Relaxed structures from a DFT study of a regular As-As bond near the interface of Al2O3 on As-terminated In0.5Ga0.5As(001)

They can include metastable forms and reference structures, such as a clean host or a free molecule. Learned potentials proposed many of the starting structures, and made any amorphous part.

A reaction's end (Al58As56Ga24H6In24O81), relaxed in r2SCAN:
249
Lattice="11.849 0 0 0 11.7451 0 -0.5169 -0.4714 31.2563" pbc="T T T"
As 0.932 0.737 0.228
As 7.944 2.07 0.238
As 4.138 4.71 0.206
As 8.123 7.744 0.26
As 10.662 4.845 0.405
H 5.247 5.735 0.391
As 0.683 6.512 0.498
As 3.477 9.358 0.638
As 9.61 9.704 0.637
In 11.815 2.763 1.563
In 5.802 8.726 1.557
Ga 2.659 11.475 1.604
Ga 8.532 0.009 1.746
In 5.73 2.947 1.687
Ga 2.634 5.721 1.907
Ga 9.016 5.946 1.862
In 11.703 8.62 1.887
As 4.118 1.309 3.013
As 10.096 1.393 3.108
As 7.4 4.423 3.111
As 4.199 7.196 3.183
As 7.266 10.178 3.21
As 1.43 4.119 3.3
As 1.409 10.14 3.306
As 10.149 7.292 3.515
Ga 8.705 2.839 4.575
In 5.672 11.673 4.641
Ga 2.864 2.729 4.676
In 5.732 5.726 4.694
Ga 2.825 8.648 4.676
In 11.603 11.63 4.669
In 11.735 5.652 4.778
Ga 8.668 8.759 4.768
As 1.44 1.301 6.128
As 7.34 1.372 6.077
As 4.145 10.159 6.143
As 4.187 4.208 6.163
As 10.039 4.235 6.159
As 1.474 7.192 6.165
As 7.304 7.235 6.163
As 10.057 10.188 6.201
Ga 8.69 -0.076 7.596
In 5.784 2.78 7.648
In 11.695 2.785 7.597
Ga 2.815 5.708 7.598
Ga 8.692 5.76 7.601
In 5.739 8.713 7.646
In 11.688 8.666 7.614
Ga 2.781 11.594 7.624
As 4.163 1.31 9.099
As 10.083 1.335 9.064
As 1.429 4.277 9.064
As 7.349 4.298 9.096
As 4.153 7.182 9.062
As 10.062 7.214 9.08
As 1.431 10.133 9.098
As 7.353 10.2 9.081
In -0.17 -0.126 10.547
Ga 2.798 2.814 10.524
Ga 8.742 2.82 10.511
In 11.644 5.712 10.537
Ga 2.793 8.624 10.534
Ga 8.717 8.73 10.543
In 5.773 -0.122 10.607
In 5.724 5.746 10.574
As 1.41 1.392 11.987
As 7.389 1.414 12.02
As 10.096 4.207 12.03
As 1.389 7.175 11.991
As 7.327 7.254 11.985
As 4.199 10.056 11.987
As 10.101 10.176 12.042
As 4.144 4.249 12.05
Ga 2.819 -0.146 13.298
Ga 8.68 5.731 13.356
Ga 8.786 -0.007 13.484
Ga 2.694 5.681 13.474
In -0.15 8.669 13.494
In -0.15 2.792 13.595
In 5.814 2.853 13.551
In 5.778 8.656 13.592
As 4.176 1.243 14.79
As 10.027 7.11 14.83
As 1.445 10.276 14.815
As 4.022 7.138 14.921
As 7.461 10.26 14.893
As 7.322 4.484 15.01
As 1.418 4.242 15.125
As 10.13 1.373 15.152
Ga 8.838 8.719 16.271
Ga 2.885 8.893 16.263
In 5.704 -0.174 16.371
Ga 2.801 2.515 16.399
Ga 8.721 3.046 16.425
In -0.273 5.785 16.475
In -0.089 -0.226 16.621
In 5.508 5.73 16.567
As 0.81 7.976 17.482
As 6.602 7.952 17.522
H 8.53 0.635 17.713
As 7.313 1.542 17.728
As 2.126 0.586 17.786
As 4.551 3.534 17.751
As 10.68 9.42 17.901
As 4.713 9.624 17.86
As 10.003 4.549 18.239
H 7.719 10.133 18.216
H 8.207 10.698 18.153
H 1.131 7.681 18.934
Al 2.997 3.953 19.441
O 9.628 -0.244 19.752
O 1.396 4.669 19.752
O 6.87 5.889 19.839
Al -0.176 3.755 19.862
Al 6.896 7.83 19.937
O -0.008 1.97 19.96
Al 8.63 5.716 19.976
Al 1.567 1.062 20.08
Al 7.452 1.778 20.165
O 4.487 0.349 20.343
O 6.909 9.576 20.296
O 8.765 7.486 20.405
Al 10.398 1.062 20.502
O 9.125 2.345 20.515
Al 8.321 10.66 20.479
O 3.806 5.155 20.569
Al 5.603 10.814 20.625
O 2.735 2.504 20.65
O 6.074 2.802 20.716
Al 4.481 1.961 20.786
O 7.113 0.176 20.86
Al 5.46 5.731 20.885
Al 2.115 5.843 21.043
O 5.425 7.494 21.095
O 1.13 -0.112 21.282
O 2.616 7.52 21.409
O 11.136 3.868 21.59
O 8.733 4.96 21.605
O 0.369 6.394 21.598
Al 9.834 8.254 21.662
O -0.315 8.898 21.844
O 9.125 9.885 21.865
Al 9.327 3.324 22.018
Al 4.126 8.313 22.016
O 4.705 10.032 22.02
O 10.486 0.759 22.283
O 6.23 5.125 22.415
Al 1.066 7.855 22.392
Al 0.646 10.406 22.368
O 4.398 2.66 22.512
Al 6.17 3.327 22.468
O 1.97 4.769 22.507
O 7.786 2.548 22.642
Al 0.168 4.996 22.631
Al 2.699 3.208 22.756
Al 7.916 5.902 22.922
O 9.281 7.165 22.988
O 1.922 9.399 23.037
Al 9.728 10.868 23.2
Al 11.401 1.852 23.346
O 1.232 2.419 23.315
Al 4.778 10.973 23.577
O 5.88 0.745 23.732
O 10.09 3.008 23.68
O 4.089 7.712 23.722
O 11.401 10.74 23.812
O 8.46 0.023 24.004
Al 7.462 1.48 24.015
O 3.523 0.512 24.12
O 1.223 7.296 24.091
O 7.083 7.065 24.223
O 6.111 3.144 24.317
O 11.433 5.172 24.32
Al 4.625 1.937 24.434
O 8.302 4.856 24.386
O 6.125 10.009 24.367
O 9.053 9.438 24.523
O 3.213 3.297 24.622
Al 8.805 7.717 24.623
Al 2.572 8.564 24.565
Al 5.387 7.181 24.782
Al 9.947 4.301 24.906
O 3.758 9.963 24.852
O -0.049 1.401 25.026
Al 7.71 10.444 24.954
Al 6.672 4.622 25.109
Al 1.515 2.386 25.217
O 5.11 5.476 25.266
Al 0.813 6.075 25.323
Al -0.143 -0.293 25.398
Al 3.011 -0.303 25.673
O 7.892 1.657 25.808
Al 3.598 4.612 25.811
O 2.474 5.897 25.94
O 1.345 10.733 25.934
O 9.566 6.957 25.957
Al 5.314 9.844 25.989
O 0.972 3.686 26.241
O 2.449 1.296 26.286
O 4.934 1.962 26.26
O 5.325 8.085 26.314
O 2.23 8.431 26.324
O 9.851 3.452 26.45
O 10.305 0.023 26.48
Al 9.524 1.658 26.597
O 7.106 10.25 26.592
Al 6.549 2.32 26.765
O 6.814 4.084 26.755
O 0.294 6.697 26.907
O 4.41 11.107 26.877
Al 10.583 7.536 27.243
O 11.141 9.235 27.265
Al 1.133 9.546 27.344
Al 3.495 2.027 27.538
O 3.508 3.848 27.451
Al 2.141 6.972 27.478
Al 1.098 3.651 27.98
Al 5.205 7.61 28.048
Al 10.618 10.808 27.99
O 3.833 6.517 28.248
Al 9.688 3.697 28.303
Al 7.686 10.007 28.256
O 9.377 1.92 28.369
O 6.894 2.01 28.429
Al 6.753 4.837 28.351
O 6.587 6.572 28.427
O 8.403 8.453 28.366
O 0.458 11.119 28.375
O 1.847 2.124 28.618
Al 4.746 11.208 28.644
O 11.348 4.094 28.685
O 1.68 5.284 28.702
O 1.768 8.434 28.665
O 9.044 11.102 28.722
O 8.461 4.901 28.765
O 10.338 6.747 28.837
O 4.699 9.149 28.78
O 4.449 1.328 28.902
Al 3.615 4.882 28.977
O 6.541 11.161 29.011
Al 8.438 6.851 29.098
Al 7.997 0.795 29.207
O 5.42 4.087 29.216
O 2.968 11.028 29.177
Al 1.546 0.45 29.347
Al -0.091 5.722 29.355
Al 3.055 9.266 29.584
Al 5.666 2.344 29.703
H 9.521 9.429 30.465

A reaction's end (Al58As56Ga24H6In24O81), relaxed in r2SCAN:
249
Lattice="11.849 0 0 0 11.7451 0 -0.5169 -0.4714 31.2563" pbc="T T T"
As 0.864 0.669 0.197
As 4.112 4.663 0.232
As 8.079 7.72 0.233
As 7.979 2.043 0.299
As 10.585 4.743 0.388
H 5.22 5.67 0.498
As 0.609 6.419 0.526
As 3.399 9.275 0.645
As 9.567 9.661 0.637
In 11.743 2.673 1.556
In 5.73 8.668 1.552
Ga 2.573 11.395 1.592
In 5.672 2.85 1.679
Ga 8.486 11.689 1.748
Ga 8.938 5.869 1.818
Ga 2.564 5.638 1.91
In 11.629 8.532 1.884
As 4.036 1.224 2.978
As 10.04 1.308 3.106
As 7.323 4.349 3.076
As 4.125 7.119 3.165
As 7.202 10.108 3.188
As 1.356 4.028 3.279
As 1.323 10.06 3.283
As 10.057 7.203 3.485
Ga 8.621 2.756 4.527
Ga 2.782 2.633 4.648
Ga 2.735 8.562 4.634
In 5.581 11.585 4.604
In 5.644 5.628 4.658
In 11.639 5.553 4.735
Ga 8.576 8.662 4.739
In 11.518 11.528 4.655
As 7.252 1.291 6.017
As 1.354 1.203 6.086
As 4.099 4.114 6.12
As 9.943 4.133 6.103
As 1.375 7.102 6.1
As 7.211 7.134 6.118
As 4.041 10.075 6.086
As 9.963 10.087 6.165
In 11.586 2.674 7.533
Ga 2.705 5.616 7.526
Ga 8.591 5.64 7.54
Ga 8.585 11.578 7.53
In 5.698 2.684 7.594
In 5.617 8.607 7.565
In 11.586 8.551 7.561
Ga 2.68 11.494 7.577
As 4.064 1.22 9.021
As 9.977 1.232 9.001
As 1.307 4.186 8.967
As 4.037 7.085 8.982
As 9.963 7.075 8.999
As 1.326 10.02 9.034
As 7.225 10.101 8.968
As 7.25 4.198 9.05
Ga 2.684 2.738 10.408
Ga 8.561 8.584 10.38
Ga 8.649 2.714 10.459
In 5.594 5.65 10.495
In 11.531 5.577 10.482
Ga 2.681 8.511 10.465
In 5.667 11.52 10.508
In 11.553 11.488 10.474
As 1.331 1.279 11.839
As 7.281 1.277 11.923
As 3.992 4.172 11.948
As 1.302 7.036 11.919
As 7.162 7.196 11.884
As 4.097 9.957 11.894
As 9.926 9.982 11.858
As 9.976 4.109 11.99
Ga 8.477 5.653 13.246
Ga 2.722 11.509 13.178
In 11.495 8.483 13.309
Ga 8.649 11.504 13.325
In 5.689 2.775 13.374
In -0.217 2.622 13.467
Ga 2.608 5.596 13.464
In 5.634 8.589 13.542
As 1.224 10.15 14.532
As 4.133 1.132 14.673
As 9.862 6.998 14.721
As 7.166 4.332 14.836
As 10.007 1.111 14.857
As 3.903 7.121 14.946
As 7.313 10.149 14.898
As 1.305 4.1 15.039
Ga 9.047 3.136 16.044
Ga 2.372 8.72 16.093
Ga 2.834 2.5 16.217
In 10.992 5.17 16.234
Ga 8.777 8.605 16.212
In 11.526 11.271 16.318
In 5.819 0.03 16.388
In 5.499 5.637 16.43
H 5.83 8.798 17.128
As 0.483 7.631 17.291
As 3.544 10.544 17.435
As 6.804 7.71 17.524
As 1.843 0.584 17.641
H 8.618 0.519 17.693
As 7.562 1.612 17.667
As 4.534 3.499 17.659
As 10.563 9.316 17.799
As 10.039 4.697 18.623
H 1.026 7.589 18.714
H 3.563 10.087 18.885
Al 3.106 4.034 19.42
O 9.784 -0.123 19.785
O 1.537 4.748 19.849
O 0.106 2.11 19.906
Al 1.622 1.12 20.039
Al -0.065 3.927 20.012
O 7.016 6.02 19.974
Al 6.999 7.942 19.978
Al 7.538 1.882 20.137
O 6.991 9.753 20.131
Al 8.789 5.888 20.188
O 4.673 0.386 20.32
O 2.856 2.464 20.384
Al 8.467 10.759 20.449
Al 10.477 1.273 20.452
O 9.168 2.48 20.599
O 3.938 5.228 20.56
O 8.791 7.687 20.579
O 6.141 2.847 20.744
Al 4.543 2.005 20.773
Al 5.825 10.974 20.809
Al 5.566 5.845 20.935
O 7.309 0.29 20.964
Al 2.252 5.91 21.091
O 5.504 7.63 21.114
O 1.189 -0.048 21.245
O 2.715 7.605 21.433
O 0.485 6.43 21.659
O 11.343 3.793 21.823
O 8.842 5.06 21.787
Al 9.871 8.4 21.845
O -0.244 8.959 21.876
O 9.199 10.066 21.937
Al 4.207 8.413 22.07
O 4.848 10.127 22.087
Al 9.357 3.401 22.158
O 10.582 1.057 22.273
Al 1.147 7.926 22.402
Al 0.727 10.475 22.357
O 4.407 2.74 22.487
Al 6.206 3.381 22.508
O 6.271 5.192 22.47
O 2.141 4.907 22.609
O 7.828 2.621 22.738
Al 0.315 5.084 22.748
Al 2.856 3.398 23.026
Al 7.937 5.981 23.034
O 2.019 9.488 23.03
Al 9.863 11.299 23.014
O 9.325 7.257 23.119
Al -0.352 2.196 23.34
O 1.383 2.569 23.432
O 11.422 10.865 23.73
Al 4.868 11.045 23.662
O 5.954 0.817 23.762
O 10.097 3.186 23.842
O 4.156 7.787 23.762
O 8.564 0.056 24.053
Al 7.542 1.52 24.081
O 1.289 7.416 24.121
O 3.607 0.579 24.197
O 7.11 7.139 24.302
O 6.104 3.214 24.36
O -0.294 5.261 24.413
O 6.221 10.091 24.43
O 8.288 4.944 24.497
Al 4.716 1.973 24.551
Al 2.638 8.66 24.591
O 3.358 3.365 24.766
Al 8.844 7.679 24.79
Al 5.428 7.253 24.858
O 9.117 9.348 24.902
O 3.838 10.029 24.887
O -0.005 1.487 24.978
Al 7.839 10.449 25.025
Al 9.974 4.545 25.078
Al 6.68 4.654 25.196
Al -0.115 -0.21 25.341
Al 1.55 2.401 25.321
O 5.151 5.557 25.369
Al 0.873 6.236 25.378
Al 3.058 -0.268 25.727
O 7.958 1.718 25.856
Al 3.661 4.689 25.945
O 1.365 10.767 25.877
O 2.505 5.947 26.001
O 9.694 6.731 25.992
Al 5.404 9.925 26.052
O 2.296 8.485 26.347
O 2.504 1.316 26.365
O 5.016 1.952 26.351
O 1.043 3.676 26.357
O 5.373 8.167 26.379
O 10.393 0.118 26.496
Al 9.606 1.757 26.634
O 9.894 3.556 26.556
O 7.141 10.366 26.654
O 6.82 4.098 26.832
Al 6.624 2.332 26.855
O 0.351 6.784 26.98
O 4.431 11.124 26.955
Al 10.59 7.567 27.297
O 11.176 9.265 27.278
Al 1.163 9.584 27.335
O 3.587 3.875 27.545
Al 2.194 7.031 27.539
Al 3.559 2.048 27.622
Al 10.692 10.862 27.977
Al 1.153 3.666 28.082
Al 5.243 7.659 28.102
O 3.881 6.551 28.295
O 8.507 8.442 28.275
Al 7.772 10.02 28.273
O 0.548 11.144 28.348
O 9.444 1.947 28.421
Al 9.739 3.733 28.416
Al 6.788 4.875 28.413
O 6.627 6.614 28.441
O 6.967 2.026 28.512
O 1.92 2.143 28.706
O 1.808 8.49 28.678
O 9.124 11.113 28.739
Al 4.812 11.221 28.721
O -0.439 4.123 28.771
O 8.495 4.949 28.809
O 1.735 5.327 28.759
O 10.386 6.772 28.888
O 4.738 9.182 28.86
O 4.526 1.347 28.97
Al 3.663 4.921 29.058
Al 8.483 6.871 29.116
O 6.619 11.148 29.078
Al 8.073 0.796 29.262
O 5.485 4.123 29.313
O 3.034 11.069 29.276
Al 1.592 0.459 29.394
Al -0.027 5.768 29.377
Al 3.08 9.302 29.631
Al 5.73 2.372 29.777
H 9.49 9.405 30.471

A reaction's end (Al58As56Ga24H6In24O81), relaxed in HSE06:
249
Lattice="11.849 0 0 0 11.7451 0 -0.5169 -0.4714 31.2563" pbc="T T T"
As 0.916 0.729 0.217
As 4.151 4.714 0.205
As 7.961 2.083 0.252
As 8.109 7.74 0.267
As 10.64 4.813 0.391
H 5.254 5.739 0.418
As 0.647 6.482 0.5
As 3.447 9.328 0.638
As 9.585 9.686 0.654
In 11.795 2.743 1.565
In 5.774 8.719 1.56
Ga 2.637 11.457 1.598
In 5.706 2.924 1.683
Ga 8.516 -0.003 1.753
Ga 8.992 5.918 1.85
Ga 2.613 5.707 1.895
In 11.675 8.592 1.884
As 4.094 1.29 3.005
As 10.079 1.376 3.11
As 7.369 4.399 3.102
As 4.175 7.182 3.177
As 7.235 10.166 3.206
As 1.402 4.107 3.29
As 1.374 10.12 3.291
As 10.122 7.264 3.506
Ga 8.673 2.817 4.574
In 5.635 11.651 4.64
Ga 2.83 2.709 4.671
In 5.699 5.701 4.683
Ga 2.785 8.628 4.668
In 11.572 11.598 4.666
In 11.703 5.629 4.773
Ga 8.633 8.731 4.761
As 1.399 1.276 6.119
As 7.297 1.35 6.072
As 4.1 10.143 6.135
As 4.157 4.188 6.154
As 10.007 4.215 6.153
As 1.428 7.175 6.159
As 7.262 7.21 6.154
As 10.023 10.161 6.195
Ga 8.641 -0.109 7.59
In 5.744 2.757 7.645
In 11.653 2.755 7.586
Ga 2.775 5.689 7.588
Ga 8.651 5.734 7.599
In 11.64 8.638 7.617
In 5.683 8.683 7.626
Ga 2.734 11.574 7.63
As 10.039 1.308 9.048
As 1.381 4.255 9.043
As 4.123 1.295 9.099
As 7.302 4.276 9.095
As 4.111 7.16 9.057
As 10.017 7.184 9.084
As 1.376 10.106 9.101
As 7.287 10.162 9.062
Ga 2.753 2.812 10.518
Ga 8.702 2.79 10.504
In 11.605 5.676 10.531
Ga 2.742 8.595 10.537
Ga 8.63 8.682 10.536
In 11.608 11.583 10.543
In 5.722 -0.158 10.596
In 5.679 5.727 10.573
As 1.342 1.381 11.947
As 7.335 1.382 11.999
As 10.058 4.178 12.028
As 1.341 7.133 11.995
As 7.26 7.211 12.022
As 4.154 10.025 11.985
As 9.991 10.149 12.01
As 4.093 4.255 12.058
Ga 2.75 -0.151 13.247
Ga 8.629 5.667 13.387
In 11.547 8.588 13.414
Ga 8.674 -0.062 13.496
In 5.772 2.839 13.513
Ga 2.677 5.696 13.529
In -0.185 2.769 13.587
In 5.705 8.628 13.628
As 1.286 10.23 14.645
As 4.179 1.185 14.722
As 9.964 7.066 14.851
As 7.402 10.191 14.948
As 7.301 4.364 15.035
As 3.991 7.137 15.024
As 10.096 1.327 15.128
As 1.39 4.184 15.145
Ga 2.673 8.93 16.157
Ga 2.902 2.484 16.329
Ga 8.727 8.578 16.385
In 5.592 11.445 16.381
Ga 8.672 2.891 16.482
In 11.513 5.718 16.469
In -0.198 11.372 16.482
In 5.651 5.759 16.621
As 0.665 7.952 17.43
As 6.567 8.045 17.463
H 8.412 0.293 17.742
As 2.035 0.504 17.75
As 4.586 3.522 17.747
As 7.291 1.317 17.781
As 10.591 9.411 17.885
As 3.711 10.375 17.872
As 9.99 4.485 18.257
H 3.481 6.746 18.375
H 3.5 7.425 18.691
H 1.06 7.715 18.871
Al 3.044 3.972 19.438
O 9.647 -0.213 19.734
O 1.44 4.675 19.764
O 6.889 5.924 19.844
Al 6.923 7.883 19.837
O 0.05 1.959 19.917
Al -0.133 3.756 19.866
Al 8.642 5.748 19.964
Al 1.618 1.04 20.093
Al 7.501 1.756 20.203
O 6.936 9.673 20.166
O 4.603 0.376 20.364
O 8.793 7.515 20.398
Al 10.44 1.076 20.495
O 9.167 2.354 20.531
O 2.782 2.465 20.538
Al 8.376 10.685 20.489
O 3.853 5.156 20.59
Al 4.526 2.002 20.749
O 6.134 2.807 20.723
Al 5.718 10.888 20.75
Al 5.493 5.791 20.89
O 7.214 0.193 21.018
Al 2.163 5.851 21.05
O 5.456 7.559 21.071
O 1.17 -0.114 21.296
O 2.66 7.531 21.423
O 11.194 3.853 21.599
O 8.779 4.985 21.6
O 0.417 6.395 21.606
Al 9.859 8.262 21.657
O -0.285 8.898 21.85
O 9.16 9.894 21.866
Al 9.363 3.348 22.019
Al 4.163 8.346 22.024
O 4.771 10.063 22.061
O 10.546 0.771 22.275
O 6.266 5.158 22.414
Al 1.106 7.863 22.39
Al 0.663 10.408 22.375
O 4.412 2.7 22.484
Al 6.199 3.356 22.464
O 2.017 4.791 22.521
Al 0.215 4.999 22.638
O 7.822 2.591 22.662
Al 2.759 3.264 22.849
Al 7.951 5.915 22.917
O 9.294 7.189 22.989
O 1.956 9.413 23.033
Al 9.748 10.866 23.217
Al 11.45 1.878 23.331
O 1.282 2.456 23.334
Al 4.809 11.004 23.618
O 5.914 0.777 23.749
O 10.133 3.026 23.678
O 4.127 7.746 23.729
O 11.419 10.738 23.82
O 8.497 0.046 24.021
Al 7.5 1.504 24.015
O 3.567 0.541 24.149
O 1.257 7.319 24.091
O 7.107 7.069 24.243
O 6.125 3.18 24.314
O -0.377 5.188 24.327
O 8.339 4.877 24.389
O 6.151 10.047 24.4
Al 4.672 1.958 24.463
O 9.06 9.459 24.516
Al 8.822 7.736 24.623
Al 2.6 8.588 24.566
O 3.263 3.322 24.651
Al 5.414 7.206 24.796
Al 9.981 4.31 24.906
O 3.783 9.988 24.868
O -0.002 1.402 25.002
Al 7.738 10.475 24.975
Al 6.698 4.658 25.103
Al 1.539 2.387 25.239
O 5.13 5.503 25.279
Al 0.833 6.12 25.327
Al -0.116 -0.279 25.398
Al 3.042 -0.283 25.694
O 7.916 1.685 25.81
Al 3.625 4.64 25.84
O 1.373 10.753 25.936
O 2.484 5.91 25.952
O 9.597 7.005 25.957
Al 5.345 9.865 26.015
O 2.483 1.312 26.305
O 4.967 1.989 26.279
O 1.004 3.679 26.261
O 5.349 8.108 26.328
O 2.246 8.447 26.319
O 10.346 0.063 26.491
O 9.879 3.469 26.454
Al 9.542 1.684 26.611
O 7.139 10.267 26.61
Al 6.581 2.354 26.771
O 6.836 4.116 26.751
O 0.314 6.728 26.914
O 4.438 11.125 26.894
Al 10.602 7.569 27.252
O 11.164 9.268 27.272
Al 1.155 9.565 27.343
O 3.532 3.869 27.47
Al 2.163 6.996 27.483
Al 3.523 2.049 27.557
Al 1.131 3.667 27.994
Al 10.655 10.843 27.999
Al 5.224 7.629 28.06
Al 9.713 3.721 28.316
O 3.853 6.536 28.253
Al 7.719 10.029 28.273
O 9.398 1.947 28.377
O 6.924 2.037 28.433
Al 6.777 4.862 28.35
O 6.607 6.595 28.431
O 8.428 8.475 28.387
O 0.498 11.137 28.375
O 1.881 2.142 28.636
O -0.474 4.114 28.686
O 1.701 5.307 28.709
O 1.8 8.462 28.657
O 9.075 11.13 28.725
Al 4.776 11.232 28.659
O 8.482 4.928 28.757
O 10.359 6.767 28.837
O 4.725 9.168 28.793
O 4.482 1.35 28.912
Al 3.637 4.905 28.99
O 6.571 11.181 29.021
Al 8.457 6.871 29.107
Al 8.019 0.817 29.216
O 5.451 4.112 29.223
O 3.007 11.052 29.205
Al -0.07 5.742 29.347
Al 1.576 0.467 29.363
Al 3.08 9.287 29.593
Al 5.697 2.37 29.708
H 9.485 9.431 30.482

A reaction's end (Al58As56Ga24H6In24O81), relaxed in HSE06:
249
Lattice="11.849 0 0 0 11.7451 0 -0.5169 -0.4714 31.2563" pbc="T T T"
As 0.94 0.734 0.226
As 7.953 2.076 0.238
As 4.153 4.71 0.196
As 8.126 7.739 0.274
As 10.659 4.819 0.395
H 5.257 5.738 0.394
As 0.666 6.487 0.494
As 3.472 9.332 0.63
As 9.606 9.687 0.652
In 11.814 2.748 1.568
In 5.798 8.718 1.557
Ga 2.664 11.457 1.6
Ga 8.529 -0.003 1.749
In 5.723 2.929 1.677
Ga 2.633 5.708 1.895
Ga 9.014 5.919 1.858
In 11.701 8.595 1.882
As 4.125 1.289 3.012
As 10.099 1.374 3.111
As 7.392 4.395 3.107
As 4.202 7.181 3.178
As 7.262 10.16 3.212
As 1.426 4.108 3.295
As 1.405 10.118 3.297
As 10.155 7.264 3.509
Ga 8.701 2.815 4.582
In 5.67 11.65 4.648
Ga 2.861 2.708 4.673
In 5.73 5.703 4.687
Ga 2.82 8.626 4.676
In 11.602 11.601 4.666
In 11.734 5.632 4.783
Ga 8.67 8.73 4.766
As 1.435 1.274 6.125
As 7.335 1.343 6.087
As 4.144 10.136 6.15
As 4.193 4.183 6.161
As 10.045 4.209 6.164
As 1.469 7.168 6.174
As 7.309 7.199 6.16
As 10.065 10.156 6.203
Ga 8.689 -0.114 7.603
In 11.697 2.755 7.6
Ga 2.818 5.68 7.603
Ga 8.697 5.727 7.616
In 11.688 8.64 7.628
In 5.743 8.675 7.633
Ga 2.775 11.573 7.636
In 5.781 2.753 7.655
As 4.164 1.288 9.115
As 10.092 1.298 9.065
As 1.429 4.244 9.068
As 7.347 4.261 9.112
As 4.177 7.145 9.064
As 10.074 7.18 9.1
As 1.425 10.107 9.118
As 7.347 10.15 9.08
Ga 8.748 2.774 10.52
Ga 2.825 8.601 10.528
In 11.664 -0.159 10.574
Ga 2.795 2.794 10.55
In 5.724 5.701 10.597
In 11.664 5.68 10.555
Ga 8.706 8.683 10.56
In 5.77 11.573 10.599
As 7.388 1.344 12.012
As 1.407 1.356 12.006
As 10.109 4.167 12.032
As 1.448 7.139 11.981
As 7.316 7.205 12.021
As 4.213 10.024 12.014
As 4.153 4.216 12.095
As 10.07 10.139 12.061
Ga 2.831 -0.166 13.327
Ga 8.679 5.664 13.377
In -0.108 8.642 13.422
Ga 8.729 -0.072 13.536
In 5.804 2.743 13.544
Ga 2.745 5.697 13.534
In -0.15 2.76 13.609
In 5.789 8.63 13.63
As 10.139 7.052 14.745
As 1.392 10.269 14.796
As 4.196 1.168 14.858
As 7.329 4.336 14.992
As 4.054 7.16 15.043
As 7.438 10.195 15.014
As 1.421 4.236 15.122
As 10.126 1.32 15.15
Ga 9.053 8.663 16.202
Ga 2.717 8.878 16.298
Ga 2.817 2.559 16.383
Ga 8.674 2.883 16.462
In 11.536 5.71 16.486
In 5.551 11.383 16.541
In -0.086 -0.22 16.617
In 5.603 5.635 16.554
H 6.254 8.669 16.901
As 7.161 7.599 17.425
As 0.715 7.914 17.49
H 8.401 0.305 17.765
As 2.067 0.702 17.781
As 7.28 1.329 17.782
As 4.58 3.502 17.788
As 10.695 9.451 17.901
As 9.952 4.496 18.244
H 4.808 8.542 18.194
As 4.023 9.868 18.158
H 1.121 7.677 18.928
Al 2.986 3.984 19.437
O 9.594 -0.227 19.741
O 1.388 4.695 19.75
O 6.857 5.922 19.845
Al -0.185 3.771 19.867
Al 6.92 7.87 19.867
O -0.026 1.988 19.992
Al 8.615 5.734 19.984
Al 1.556 1.098 20.099
O 6.886 9.656 20.073
Al 7.451 1.758 20.202
O 4.509 0.423 20.359
O 8.756 7.509 20.418
Al 10.381 1.067 20.505
O 9.117 2.351 20.531
Al 8.302 10.681 20.478
O 3.806 5.198 20.556
Al 5.594 10.87 20.62
O 2.729 2.545 20.678
O 6.106 2.834 20.72
Al 4.496 2.037 20.765
Al 5.455 5.788 20.889
O 7.112 0.174 20.953
Al 2.116 5.871 21.044
O 5.436 7.561 21.049
O 1.118 -0.093 21.282
O 2.621 7.55 21.404
O 11.129 3.906 21.589
O 8.725 4.98 21.608
O 0.379 6.418 21.602
Al 9.819 8.274 21.672
O -0.332 8.917 21.849
O 9.088 9.895 21.862
Al 9.328 3.348 22.019
Al 4.13 8.357 21.995
O 4.734 10.069 22.015
O 10.484 0.758 22.282
O 6.227 5.168 22.414
Al 1.068 7.882 22.385
Al 0.628 10.428 22.366
O 4.413 2.709 22.501
Al 6.18 3.365 22.471
O 1.978 4.794 22.5
Al 0.18 5.015 22.631
O 7.791 2.58 22.658
Al 2.702 3.226 22.722
Al 7.917 5.92 22.926
O 9.265 7.188 22.994
O 1.914 9.426 23.024
Al 9.711 10.877 23.204
Al 11.411 1.863 23.328
O 1.232 2.454 23.294
Al 4.787 11.011 23.578
O 10.105 3.022 23.67
O 4.098 7.75 23.701
O 5.882 0.779 23.75
O 11.385 10.748 23.815
O 8.458 0.046 24.016
Al 7.463 1.507 24.021
O 3.531 0.542 24.114
O 1.229 7.324 24.081
O 7.077 7.065 24.244
O 6.114 3.181 24.319
O 11.44 5.196 24.32
Al 4.628 1.971 24.433
O 8.314 4.877 24.387
O 6.119 10.039 24.37
Al 2.571 8.595 24.549
O 9.031 9.458 24.509
O 3.212 3.316 24.608
Al 8.794 7.737 24.629
Al 5.375 7.201 24.777
O 3.755 9.993 24.84
Al 9.958 4.307 24.897
O -0.019 1.409 24.995
Al 7.701 10.469 24.955
Al 6.671 4.665 25.103
Al 1.529 2.405 25.197
O 5.096 5.498 25.26
Al 0.812 6.117 25.317
Al -0.138 -0.27 25.391
Al 3.015 -0.275 25.664
O 7.89 1.685 25.811
Al 3.584 4.628 25.802
O 2.467 5.919 25.935
O 1.349 10.758 25.927
O 9.568 7.008 25.964
Al 5.309 9.863 25.986
O 0.985 3.693 26.232
O 2.457 1.319 26.277
O 4.934 1.999 26.257
O 5.314 8.105 26.307
O 2.226 8.454 26.306
O 9.856 3.469 26.445
O 10.325 0.069 26.483
Al 9.515 1.685 26.605
O 7.104 10.255 26.59
O 6.814 4.123 26.748
Al 6.548 2.362 26.757
O 0.297 6.73 26.905
O 4.41 11.127 26.869
Al 10.587 7.569 27.248
O 11.145 9.269 27.266
Al 1.137 9.571 27.334
O 3.502 3.871 27.446
Al 3.496 2.051 27.53
Al 2.147 7.003 27.465
Al 1.111 3.668 27.968
Al 5.204 7.63 28.042
Al 10.631 10.844 27.987
O 3.831 6.541 28.243
Al 9.692 3.723 28.304
Al 6.756 4.866 28.346
Al 7.692 10.03 28.252
O 6.896 2.042 28.42
O 9.373 1.95 28.371
O 6.588 6.6 28.426
O 8.407 8.479 28.386
O 0.472 11.14 28.372
O 1.855 2.141 28.613
O 1.784 8.465 28.647
Al 4.753 11.234 28.633
O 11.357 4.114 28.668
O 1.684 5.3 28.698
O 9.049 11.131 28.707
O 8.463 4.929 28.757
O 10.345 6.768 28.834
O 4.709 9.172 28.772
O 4.455 1.352 28.891
Al 3.612 4.904 28.967
O 6.548 11.188 28.999
Al 8.442 6.874 29.101
Al 7.992 0.818 29.196
O 5.424 4.112 29.207
O 2.986 11.05 29.187
Al 1.56 0.469 29.347
Al -0.083 5.738 29.339
Al 3.068 9.287 29.578
Al 5.667 2.37 29.691
H 9.501 9.428 30.477
